Relaxed structures from a DFT study of interstitial Ru in Al2O3 (R-3c)

They can include metastable forms and reference structures, such as a clean host or a free molecule. Learned potentials proposed many of the starting structures, and made any amorphous part.

A periodic cell (Al76O114Ru, charge +2), relaxed in DD-r2SCAN (32.2% exact exchange):
191
Lattice="4.7188 10.8976 -4.2966 7.0782 -9.5354 -4.2966 -11.797 -1.3622 -4.2966" pbc="T T T"
O -0.726 -1.477 -11.814
O 1.633 0.097 -11.815
O -0.933 1.343 -11.813
Al -0.011 -0.009 -10.973
Al 0.01 -2.715 -10.51
Al 2.363 1.319 -10.479
Al -2.367 1.364 -10.504
O -1.567 -5.316 -9.704
O -3.786 -4.091 -9.667
O 0.932 -4.068 -9.669
O -1.634 -2.822 -9.668
O 3.087 -2.834 -9.663
O -3.994 -1.252 -9.669
O 5.442 -1.253 -9.667
O 0.725 -1.248 -9.668
O -1.443 0.008 -9.669
O 3.277 -0.012 -9.664
O -3.996 1.251 -9.671
O 0.725 1.258 -9.667
O 5.437 1.251 -9.675
O -1.635 2.838 -9.675
O -3.806 4.086 -9.667
O -1.65 5.34 -9.664
O 3.069 2.806 -9.608
O 0.895 4.112 -9.608
Al -4.794 -5.384 -8.835
Al 0.093 -5.417 -8.835
Al 2.359 -1.368 -8.825
Al 7.075 -1.356 -8.835
Al -2.361 -1.329 -8.834
Al -4.712 2.723 -8.835
Al -0.022 2.713 -8.814
Al 4.739 2.712 -8.814
Al -2.365 6.813 -8.825
Ru -2.36 -6.811 -8.593
Al -4.813 -8.205 -8.351
Al 2.387 -4.07 -8.352
Al -2.34 -3.99 -8.351
Al -4.714 -0.002 -8.361
Al 0.003 -0.005 -8.352
Al 4.721 -0.007 -8.351
Al 9.437 0.005 -8.361
Al -2.367 4.088 -8.351
Al -4.718 8.14 -8.351
Al 2.359 4.086 -8.191
O -0.934 -9.532 -7.519
O -3.153 -8.307 -7.482
O -0.668 -6.75 -7.482
O -5.429 -6.686 -7.519
O -3.259 -5.377 -7.482
O 1.458 -5.445 -7.518
O -5.452 -4.188 -7.518
O -0.717 -4.216 -7.519
O 4.004 -4.196 -7.517
O -3.089 -2.589 -7.517
O 1.638 -2.616 -7.517
O 6.359 -2.614 -7.511
O -5.636 -1.358 -7.518
O -0.914 -1.366 -7.523
O 3.804 -1.363 -7.515
O 8.519 -1.351 -7.522
O -3.081 -0.105 -7.523
O 1.638 -0.115 -7.522
O 6.354 -0.11 -7.519
O -5.43 1.47 -7.522
O -0.725 1.468 -7.52
O 4.004 1.468 -7.518
O 8.709 1.471 -7.523
O -3.273 2.724 -7.519
O 1.438 2.713 -7.492
O 6.168 2.725 -7.52
O -5.444 3.973 -7.511
O -0.731 3.971 -7.518
O 4.009 3.976 -7.492
O 8.717 3.978 -7.523
O -7.804 5.552 -7.519
O -3.083 5.56 -7.515
O 1.63 5.571 -7.492
O -5.637 6.802 -7.517
O -0.919 6.812 -7.521
O -3.085 8.062 -7.517
Al -7.09 -6.81 -6.678
Al 2.372 -6.816 -6.676
Al -4.722 -2.711 -6.676
Al 0.006 -2.715 -6.678
Al 4.717 -2.718 -6.682
Al 9.433 -2.682 -6.707
Al -7.039 1.344 -6.707
Al 2.367 1.339 -6.686
Al -2.364 1.36 -6.685
Al 7.081 1.36 -6.685
Al -4.712 5.446 -6.682
Al -0.024 5.453 -6.686
Al 4.734 5.467 -6.686
Al -2.355 9.525 -6.678
Al -2.36 -6.811 -6.342
Al 2.361 -9.543 -6.207
Al -4.759 -5.431 -6.182
Al 0.035 -5.424 -6.182
Al 4.705 -5.444 -6.213
Al -7.076 -1.377 -6.213
Al -2.355 -1.357 -6.207
Al 2.359 -1.367 -6.204
Al 7.073 -1.352 -6.212
Al -4.708 2.723 -6.212
Al -0.016 2.706 -6.203
Al 4.742 2.72 -6.203
Al -2.363 6.813 -6.204
Al 2.351 6.833 -6.203
Al 7.081 6.813 -6.204
O 3.073 -8.064 -5.372
O 0.907 -6.812 -5.37
O 5.619 -6.815 -5.371
O 3.077 -5.559 -5.372
O 7.745 -5.51 -5.407
O -8.717 -3.982 -5.366
O -3.992 -3.982 -5.37
O 0.73 -3.967 -5.367
O 5.416 -3.97 -5.373
O -6.162 -2.729 -5.372
O -1.444 -2.728 -5.378
O 3.269 -2.72 -5.366
O -8.709 -1.498 -5.373
O -3.991 -1.48 -5.372
O 0.722 -1.472 -5.37
O 5.445 -1.474 -5.366
O -6.346 0.101 -5.371
O -1.638 0.11 -5.374
O 3.085 0.107 -5.37
O -8.539 1.29 -5.407
O -3.806 1.36 -5.372
O 0.914 1.352 -5.371
O 5.637 1.361 -5.368
O -6.369 2.599 -5.371
O -1.64 2.61 -5.368
O 3.088 2.602 -5.397
O -4 4.194 -5.366
O 0.709 4.197 -5.397
O 5.449 4.202 -5.371
O -1.451 5.448 -5.37
O 3.28 5.46 -5.397
O 0.714 6.705 -5.371
O 5.442 6.705 -5.37
O 3.08 8.288 -5.368
O 0.914 9.536 -5.374
O -1.606 -5.556 -5.311
Al 2.359 4.086 -4.699
Al 4.69 -8.191 -4.538
Al -2.359 -4.063 -4.517
Al 2.363 -4.084 -4.528
Al -9.458 -0.097 -4.538
Al -4.69 -0.016 -4.538
Al -0.005 -0.006 -4.538
Al 4.725 0 -4.538
Al -2.362 4.081 -4.538
Al 4.715 8.178 -4.538
Al 2.361 -6.805 -4.055
Al -4.726 -2.725 -4.055
Al 0.004 -2.719 -4.054
Al 4.689 -2.709 -4.055
Al -7.004 1.297 -4.055
Al 2.358 1.338 -4.076
Al -2.364 1.359 -4.064
Al -0.021 5.461 -4.076
Al 4.739 5.46 -4.076
O 1.605 2.831 -3.282
O 3.823 4.061 -3.282
O 1.649 5.367 -3.282
O 1.639 -5.335 -3.225
O -0.915 -4.077 -3.221
O 3.805 -4.085 -3.22
O -3.086 -2.832 -3.223
O 1.637 -2.835 -3.219
O -5.446 -1.251 -3.227
O -0.724 -1.253 -3.223
O 3.99 -1.245 -3.22
O -3.27 -0.005 -3.227
O 1.443 0.003 -3.214
O -5.417 1.245 -3.22
O -0.731 1.242 -3.226
O 3.991 1.257 -3.222
O -3.078 2.834 -3.221
O -0.908 4.087 -3.222
Al -2.36 -1.358 -2.389
Al 2.354 -1.368 -2.386
Al -0.036 2.699 -2.41
Al 2.359 4.086 -2.25
Al -0.007 -0.01 -1.915
O 0.913 -1.359 -1.069
O -1.639 -0.109 -1.076
O 0.716 1.491 -1.074

A periodic cell (Al76O114Ru, charge +1, net moment 1 μB), relaxed in DD-r2SCAN (32.2% exact exchange):
191
Lattice="4.7188 10.8976 -4.2966 7.0782 -9.5354 -4.2966 -11.797 -1.3622 -4.2966" pbc="T T T"
O -0.728 -1.47 -11.826
O 1.639 0.117 -11.824
O -0.909 1.355 -11.818
Al 0 0.007 -10.99
Al -0.022 -2.704 -10.524
Al -2.36 1.355 -10.493
Al 2.355 1.374 -10.513
O -1.646 -5.34 -9.671
O -3.803 -4.088 -9.665
O 0.889 -4.103 -9.728
O -1.636 -2.831 -9.662
O 3.067 -2.793 -9.737
O 5.438 -1.254 -9.662
O -3.992 -1.249 -9.662
O 0.71 -1.22 -9.712
O -1.451 0.006 -9.665
O 3.275 0.019 -9.68
O -3.999 1.245 -9.658
O 5.439 1.246 -9.665
O 0.72 1.266 -9.673
O -1.633 2.832 -9.656
O 3.08 2.839 -9.669
O 0.906 4.088 -9.671
O -1.63 5.334 -9.664
O -3.799 4.076 -9.637
Al 2.339 -1.3 -8.869
Al -4.711 -5.454 -8.828
Al -0.03 -5.466 -8.843
Al -2.363 -1.353 -8.828
Al 7.08 -1.369 -8.829
Al -4.726 2.704 -8.827
Al 0.004 2.73 -8.828
Al 4.713 2.717 -8.828
Al -2.34 6.816 -8.834
Al 2.337 -4.03 -8.658
Al -4.716 -8.183 -8.358
Al -2.368 -4.082 -8.358
Al -0.012 0.023 -8.365
Al 4.723 0.007 -8.358
Al 9.432 -0.006 -8.358
Al 2.357 4.093 -8.357
Al -4.713 8.193 -8.359
Al -4.724 -0.001 -8.349
Al -2.346 4.073 -8.347
O 1.501 -2.457 -7.669
O 1.42 -5.558 -7.55
O 4.092 -4.159 -7.564
O -0.916 -9.535 -7.524
O -3.087 -8.286 -7.524
O -5.443 -6.705 -7.524
O -0.75 -6.714 -7.52
O -3.277 -5.447 -7.52
O -5.434 -4.196 -7.515
O -0.716 -4.205 -7.527
O -3.085 -2.611 -7.518
O 6.38 -2.61 -7.519
O -5.634 -1.363 -7.516
O 3.789 -1.357 -7.531
O 8.53 -1.364 -7.515
O -0.946 -1.328 -7.524
O -3.098 -0.101 -7.509
O 6.357 -0.115 -7.517
O 1.635 -0.047 -7.532
O -5.446 1.472 -7.513
O -0.728 1.484 -7.516
O 3.998 1.478 -7.521
O 8.717 1.458 -7.513
O -3.278 2.723 -7.51
O 1.442 2.744 -7.519
O 6.162 2.705 -7.506
O 8.727 3.944 -7.474
O -5.449 3.968 -7.539
O -0.723 3.98 -7.512
O 3.998 3.978 -7.524
O -7.809 5.563 -7.522
O -3.072 5.561 -7.542
O 1.636 5.562 -7.519
O -5.64 6.821 -7.549
O -0.91 6.811 -7.519
O -3.075 8.068 -7.525
Al -4.72 5.451 -6.822
Al 2.376 -6.894 -6.654
Al -7.057 -6.831 -6.662
Al -2.388 -6.82 -6.685
Al -4.717 -2.721 -6.679
Al -0.066 -2.685 -6.712
Al 4.774 -2.67 -6.684
Al 9.436 -2.729 -6.684
Al -7.085 1.359 -6.682
Al -2.361 1.365 -6.679
Al 2.361 1.403 -6.687
Al 7.082 1.35 -6.673
Al 0.005 5.448 -6.681
Al 4.7 5.438 -6.667
Al -2.364 9.54 -6.687
Ru 2.359 -4.087 -6.445
Al 2.357 -9.577 -6.203
Al -0.056 -5.504 -6.205
Al 4.784 -5.489 -6.178
Al -4.718 -5.444 -6.205
Al -7.073 -1.36 -6.207
Al 7.105 -1.354 -6.204
Al -2.384 -1.343 -6.204
Al 2.341 -1.28 -6.235
Al -9.441 2.721 -6.21
Al -4.723 2.714 -6.21
Al -0.004 2.727 -6.206
Al 4.722 2.72 -6.202
Al -2.341 6.821 -6.222
Al 2.354 6.811 -6.209
Al 7.079 6.808 -6.067
O 3.083 -8.127 -5.357
O 0.929 -6.816 -5.359
O 5.663 -6.846 -5.365
O -1.662 -5.564 -5.371
O 7.802 -5.563 -5.371
O -3.998 -3.973 -5.37
O 5.434 -3.969 -5.362
O -6.162 -2.724 -5.373
O -1.465 -2.71 -5.378
O -8.711 -1.472 -5.376
O -4.005 -1.469 -5.367
O 0.72 -1.483 -5.383
O 5.468 -1.459 -5.37
O -6.356 0.11 -5.369
O -1.64 0.116 -5.369
O 3.087 0.138 -5.376
O -8.523 1.363 -5.373
O -3.809 1.37 -5.357
O 0.912 1.368 -5.37
O 5.633 1.361 -5.365
O -6.359 2.614 -5.373
O -1.639 2.614 -5.365
O 3.082 2.625 -5.375
O -3.985 4.214 -5.409
O 0.72 4.197 -5.368
O 5.433 4.192 -5.364
O -1.447 5.45 -5.374
O 3.268 5.448 -5.37
O 0.723 6.697 -5.371
O 3.081 8.28 -5.377
O 0.917 9.515 -5.37
O -8.708 -3.969 -5.35
O 0.626 -4.014 -5.325
O 3.298 -2.615 -5.339
O 5.43 6.698 -5.347
O 3.217 -5.717 -5.221
Al 4.73 -8.197 -4.524
Al -2.368 -4.082 -4.534
Al -9.434 0.001 -4.54
Al -4.722 -0.001 -4.529
Al -0.002 0.004 -4.538
Al 4.721 0.008 -4.532
Al -2.341 4.078 -4.535
Al 2.355 4.085 -4.534
Al 4.704 8.186 -4.542
Al 2.381 -4.144 -4.231
Al -4.716 -2.723 -4.058
Al -0.019 -2.716 -4.057
Al -7.081 1.354 -4.06
Al -2.359 1.357 -4.054
Al 2.362 1.363 -4.063
Al 0.008 5.444 -4.059
Al 4.698 5.444 -4.055
Al 2.379 -6.874 -4.02
Al 4.748 -2.708 -4.047
O 1.65 -5.381 -3.153
O -0.913 -4.088 -3.219
O 3.828 -4.07 -3.162
O 1.625 -2.852 -3.183
O -3.08 -2.835 -3.225
O -5.443 -1.263 -3.218
O -0.722 -1.252 -3.227
O 3.999 -1.252 -3.219
O -3.273 -0.006 -3.222
O 1.449 -0.009 -3.235
O -5.448 1.224 -3.216
O -0.72 1.246 -3.224
O 3.996 1.251 -3.223
O -3.081 2.845 -3.209
O 1.644 2.83 -3.225
O -0.896 4.071 -3.215
O 3.801 4.086 -3.219
O 1.638 5.335 -3.223
Al -2.357 -1.365 -2.387
Al 2.363 -1.352 -2.383
Al 0.023 2.705 -2.388
Al 0.001 -0.003 -1.914
O 0.917 -1.362 -1.083
O -1.633 -0.122 -1.076
O 0.737 1.463 -1.083

A periodic cell (Al76O114Ru, charge +3, net moment 1 μB), relaxed in r2SCAN:
191
Lattice="4.7594 10.9914 -4.332 7.1392 -9.6175 -4.332 -11.8986 -1.3739 -4.332" pbc="T T T"
O -0.725 -1.495 -11.924
O 1.664 0.102 -11.916
O -0.934 1.36 -11.886
Al 0.009 -0.028 -11.089
Al 0.003 -2.758 -10.584
Al -2.399 1.348 -10.586
Al 2.41 1.368 -10.588
O -3.834 -4.125 -9.753
O -4.04 -1.266 -9.754
O -1.463 -0.035 -9.771
O 0.735 1.233 -9.798
O 5.494 1.259 -9.754
O -1.672 2.866 -9.791
O 3.134 2.871 -9.765
O 0.931 4.132 -9.784
O -1.676 5.402 -9.764
O -1.637 -5.369 -9.735
O 0.924 -4.12 -9.74
O -1.649 -2.861 -9.748
O 3.119 -2.867 -9.734
O 0.74 -1.276 -9.746
O 5.495 -1.266 -9.748
O 3.309 -0.001 -9.741
O -4.036 1.255 -9.741
O -3.854 4.116 -9.748
Al -0.001 2.729 -9.12
Al -4.757 -5.469 -8.883
Al 0.008 -5.49 -8.896
Al -2.393 -1.387 -8.917
Al 2.395 -1.377 -8.91
Al 7.143 -1.343 -8.909
Al -4.77 2.734 -8.911
Al 4.774 2.744 -8.917
Al -2.384 6.887 -8.915
Al 0 -0.062 -8.466
Al -2.433 4.148 -8.473
Al 2.427 4.155 -8.466
Al -2.374 -4.116 -8.412
Al 2.353 -4.107 -8.417
Al -4.776 -0.01 -8.434
Al 4.773 -0.008 -8.434
Al 9.523 -0.007 -8.418
Al -4.756 8.233 -8.415
Al -4.76 -8.244 -8.234
O -0.846 1.414 -7.749
O 1.557 2.68 -7.743
O -0.73 4.146 -7.723
O -0.915 -9.616 -7.588
O -3.092 -8.358 -7.553
O -0.724 -6.752 -7.589
O -5.496 -6.743 -7.553
O -3.302 -5.483 -7.578
O 1.463 -5.49 -7.578
O -5.495 -4.228 -7.586
O -0.726 -4.233 -7.573
O 4.058 -4.24 -7.578
O -3.113 -2.641 -7.579
O 1.651 -2.63 -7.576
O 6.407 -2.631 -7.575
O -5.691 -1.376 -7.587
O -0.929 -1.383 -7.575
O 3.834 -1.369 -7.577
O 8.598 -1.382 -7.59
O -3.134 -0.139 -7.587
O 1.631 -0.097 -7.566
O 6.414 -0.117 -7.587
O -5.483 1.485 -7.578
O 4.061 1.479 -7.587
O 8.786 1.478 -7.589
O 6.219 2.747 -7.58
O -3.278 2.759 -7.567
O -5.482 4.006 -7.576
O 4.035 4.009 -7.574
O 8.775 4.003 -7.582
O -7.865 5.6 -7.577
O -3.109 5.613 -7.575
O 1.645 5.583 -7.562
O -5.681 6.865 -7.575
O -0.933 6.905 -7.584
O -3.11 8.136 -7.58
Al -7.167 -6.865 -6.758
Al -2.363 -6.851 -6.754
Al -2.44 1.323 -6.79
Al 2.455 1.342 -6.778
Al -0.013 5.587 -6.766
Al 2.361 -6.869 -6.731
Al -0.006 -2.756 -6.74
Al -4.766 -2.741 -6.747
Al 4.762 -2.735 -6.729
Al 9.529 -2.73 -6.728
Al -7.13 1.366 -6.73
Al 7.134 1.366 -6.748
Al -4.762 5.503 -6.74
Al 4.767 5.496 -6.74
Al -2.37 9.618 -6.748
Ru -0.004 2.762 -6.589
Al 2.375 -9.612 -6.256
Al -4.772 -5.47 -6.251
Al 0.004 -5.49 -6.252
Al -7.141 -1.379 -6.256
Al -2.388 -1.388 -6.265
Al 2.379 -1.395 -6.263
Al 7.144 -1.374 -6.254
Al 4.773 2.749 -6.264
Al -4.776 2.756 -6.263
Al -2.39 6.884 -6.263
Al 2.398 6.884 -6.262
Al 7.13 6.872 -6.253
Al 4.704 -5.493 -6.208
Al -9.49 2.795 -6.208
O 3.108 -8.126 -5.424
O 0.92 -6.868 -5.416
O -1.651 -5.592 -5.414
O 3.087 -5.603 -5.406
O -8.791 -4.011 -5.417
O -4.036 -4.004 -5.407
O 0.724 -4.011 -5.408
O 5.505 -4.032 -5.431
O 3.306 -2.758 -5.42
O -6.218 -2.74 -5.422
O -1.458 -2.735 -5.402
O -8.795 -1.487 -5.425
O -4.031 -1.477 -5.417
O 0.735 -1.507 -5.417
O 5.488 -1.496 -5.419
O -6.421 0.116 -5.42
O -1.653 0.145 -5.417
O 3.092 0.111 -5.415
O -8.625 1.37 -5.432
O -3.832 1.385 -5.418
O 5.671 1.37 -5.417
O -6.421 2.637 -5.42
O 3.075 2.619 -5.416
O -4.049 4.237 -5.416
O 5.476 4.227 -5.402
O -1.428 5.483 -5.411
O 3.318 5.516 -5.416
O 0.737 6.757 -5.413
O 5.491 6.756 -5.408
O 3.115 8.366 -5.42
O 0.931 9.626 -5.42
O 5.656 -6.839 -5.341
O 7.905 -5.603 -5.34
O 0.854 1.358 -5.338
O -1.635 2.695 -5.334
O 0.783 4.211 -5.319
Al 4.732 -8.254 -4.553
Al -2.388 -4.106 -4.577
Al 2.369 -4.118 -4.565
Al -0.024 -0.111 -4.575
Al -9.497 -0.018 -4.554
Al -4.785 -0.008 -4.58
Al 4.779 -0.017 -4.578
Al -2.463 4.198 -4.57
Al 2.49 4.163 -4.573
Al 4.761 8.234 -4.565
Al 0.008 2.76 -4.335
Al 2.368 -6.868 -4.082
Al -0.001 -2.778 -4.085
Al -4.76 -2.73 -4.102
Al 4.75 -2.748 -4.086
Al 2.437 1.305 -4.073
Al -7.136 1.381 -4.086
Al -2.47 1.359 -4.079
Al 4.787 5.512 -4.084
Al 0.037 5.585 -4.072
O 3.828 -4.121 -3.258
O -5.486 -1.254 -3.255
O 4.02 -1.258 -3.26
O -5.481 1.269 -3.26
O -0.725 1.416 -3.273
O 1.521 2.788 -3.266
O -0.794 4.047 -3.267
O 1.647 -5.382 -3.243
O -0.929 -4.124 -3.244
O -3.112 -2.863 -3.246
O 1.642 -2.858 -3.246
O -0.737 -1.233 -3.249
O -3.304 -0.004 -3.246
O 1.431 -0.003 -3.239
O 4.035 1.264 -3.246
O -3.099 2.883 -3.238
O 3.818 4.102 -3.248
O 1.669 5.368 -3.231
Al -2.393 -1.376 -2.398
Al 2.388 -1.39 -2.399
Al -0.002 2.747 -2.028
Al 0.024 -0.048 -1.878
O 0.929 -1.394 -1.076
O -1.641 -0.084 -1.101
O 0.713 1.449 -1.01

A periodic cell (Al76O114Ru, charge +2), relaxed in r2SCAN:
191
Lattice="4.7594 10.9914 -4.332 7.1392 -9.6175 -4.332 -11.8986 -1.3739 -4.332" pbc="T T T"
O -0.732 -1.49 -11.912
O 1.647 0.095 -11.911
O -0.942 1.356 -11.911
Al -0.012 -0.009 -11.066
Al 0.011 -2.739 -10.593
Al 2.386 1.327 -10.564
Al -2.387 1.376 -10.589
O -1.576 -5.351 -9.775
O -3.819 -4.122 -9.75
O -4.031 1.262 -9.751
O 5.484 1.261 -9.754
O -1.65 2.862 -9.754
O 0.941 -4.104 -9.748
O 3.114 -2.858 -9.741
O -1.648 -2.843 -9.748
O -4.029 -1.261 -9.749
O 0.731 -1.258 -9.747
O 5.489 -1.264 -9.746
O -1.454 0.009 -9.749
O 3.306 -0.014 -9.741
O 0.732 1.269 -9.748
O 3.096 2.83 -9.691
O -3.839 4.122 -9.746
O 0.902 4.147 -9.691
O -1.665 5.386 -9.741
Al 0.097 -5.468 -8.907
Al -4.833 -5.425 -8.907
Al 2.38 -1.38 -8.899
Al 7.136 -1.367 -8.91
Al -2.381 -1.34 -8.91
Al -4.753 2.746 -8.91
Al -0.022 2.736 -8.89
Al 4.78 2.735 -8.89
Al -2.386 6.872 -8.899
Ru -2.38 -6.87 -8.664
Al -4.858 -8.272 -8.42
Al 2.409 -4.104 -8.418
Al -2.356 -4.023 -8.42
Al -4.755 -0.003 -8.429
Al 0.004 -0.006 -8.419
Al 4.761 -0.007 -8.417
Al 9.518 0.006 -8.429
Al -2.387 4.123 -8.417
Al -4.759 8.209 -8.418
Al 2.379 4.122 -8.255
O -0.941 -9.618 -7.577
O -3.184 -8.389 -7.552
O -0.663 -6.807 -7.552
O -5.48 -6.742 -7.577
O 1.474 -5.491 -7.579
O -3.294 -5.414 -7.552
O -5.501 -4.222 -7.579
O -0.72 -4.25 -7.577
O 4.04 -4.232 -7.578
O -3.115 -2.611 -7.579
O 1.653 -2.638 -7.578
O 6.413 -2.636 -7.573
O -5.684 -1.37 -7.58
O -0.921 -1.377 -7.585
O 3.837 -1.375 -7.576
O 8.592 -1.361 -7.586
O -3.107 -0.106 -7.586
O 1.652 -0.116 -7.583
O 6.409 -0.111 -7.581
O -5.475 1.483 -7.586
O -0.73 1.481 -7.582
O 4.038 1.481 -7.58
O 8.783 1.484 -7.586
O -3.301 2.748 -7.581
O 1.451 2.736 -7.555
O 6.221 2.749 -7.582
O -5.49 4.007 -7.573
O -0.737 4.005 -7.58
O 4.043 4.01 -7.555
O 8.791 4.013 -7.585
O -7.872 5.6 -7.579
O -3.11 5.607 -7.576
O 1.644 5.618 -7.555
O -5.686 6.86 -7.578
O -0.927 6.87 -7.583
O -3.111 8.13 -7.578
Al 9.511 -2.702 -6.764
Al -7.096 1.357 -6.764
Al -7.153 -6.869 -6.734
Al 2.393 -6.876 -6.734
Al -4.762 -2.733 -6.734
Al 0.007 -2.737 -6.734
Al 4.758 -2.741 -6.739
Al -2.383 1.371 -6.743
Al 2.387 1.351 -6.742
Al 7.142 1.372 -6.743
Al -4.753 5.493 -6.739
Al -0.024 5.5 -6.742
Al 4.775 5.514 -6.742
Al -2.374 9.605 -6.734
Al -2.38 -6.87 -6.397
Al 2.38 -9.625 -6.257
Al 4.745 -5.49 -6.261
Al -7.138 -1.389 -6.261
Al -2.374 -1.369 -6.257
Al 2.38 -1.378 -6.252
Al 7.133 -1.362 -6.261
Al -4.747 2.747 -6.261
Al -0.016 2.729 -6.253
Al 4.783 2.743 -6.253
Al -2.384 6.871 -6.252
Al 2.371 6.892 -6.253
Al 7.142 6.872 -6.252
Al -4.804 -5.479 -6.232
Al 0.036 -5.467 -6.232
O 3.098 -8.134 -5.417
O 0.913 -6.87 -5.416
O 5.665 -6.875 -5.416
O -1.62 -5.603 -5.359
O 3.103 -5.607 -5.415
O 7.801 -5.559 -5.443
O -8.793 -4.017 -5.409
O -4.027 -4.017 -5.416
O 0.737 -4 -5.409
O 5.463 -4.002 -5.416
O -6.215 -2.753 -5.415
O -1.456 -2.751 -5.422
O 3.297 -2.743 -5.409
O -8.785 -1.512 -5.416
O -4.025 -1.494 -5.417
O 0.729 -1.484 -5.414
O 5.491 -1.486 -5.41
O -6.398 0.1 -5.416
O -1.652 0.111 -5.419
O 3.112 0.109 -5.413
O -8.606 1.292 -5.443
O -3.838 1.371 -5.417
O 0.922 1.365 -5.415
O 5.685 1.373 -5.412
O -6.42 2.62 -5.418
O -1.654 2.633 -5.412
O 3.115 2.625 -5.441
O -4.033 4.23 -5.41
O 0.715 4.233 -5.441
O 5.495 4.238 -5.415
O -1.462 5.494 -5.413
O 3.308 5.507 -5.441
O 0.72 6.762 -5.415
O 5.488 6.762 -5.413
O 3.106 8.359 -5.412
O 0.921 9.618 -5.419
Al 2.379 4.122 -4.74
Al 4.729 -8.262 -4.578
Al -2.38 -4.098 -4.558
Al 2.384 -4.119 -4.567
Al -9.544 -0.099 -4.575
Al -4.73 -0.017 -4.578
Al -0.005 -0.006 -4.578
Al 4.766 0.001 -4.576
Al -2.383 4.115 -4.576
Al 4.754 8.249 -4.576
Al 2.381 -6.863 -4.087
Al -4.767 -2.749 -4.087
Al 0.004 -2.743 -4.085
Al 4.729 -2.732 -4.086
Al -7.066 1.303 -4.088
Al 2.379 1.349 -4.105
Al -2.385 1.37 -4.097
Al -0.021 5.508 -4.105
Al 4.78 5.507 -4.105
O 1.653 -5.381 -3.251
O -3.113 -2.857 -3.25
O -5.492 -1.263 -3.253
O -3.298 -0.005 -3.254
O -0.739 1.251 -3.254
O 1.619 2.855 -3.304
O 3.856 4.097 -3.304
O 1.662 5.413 -3.304
O -0.923 -4.113 -3.248
O 3.837 -4.119 -3.246
O 1.651 -2.859 -3.244
O -0.73 -1.264 -3.249
O 4.024 -1.255 -3.246
O 1.455 0.002 -3.241
O -5.464 1.254 -3.247
O 4.026 1.269 -3.247
O -3.104 2.859 -3.248
O -0.914 4.122 -3.247
Al -2.381 -1.37 -2.411
Al 2.373 -1.379 -2.407
Al -0.037 2.718 -2.432
Al 2.379 4.122 -2.267
Al -0.008 -0.011 -1.929
O 0.92 -1.371 -1.078
O -1.654 -0.111 -1.085
O 0.719 1.501 -1.086
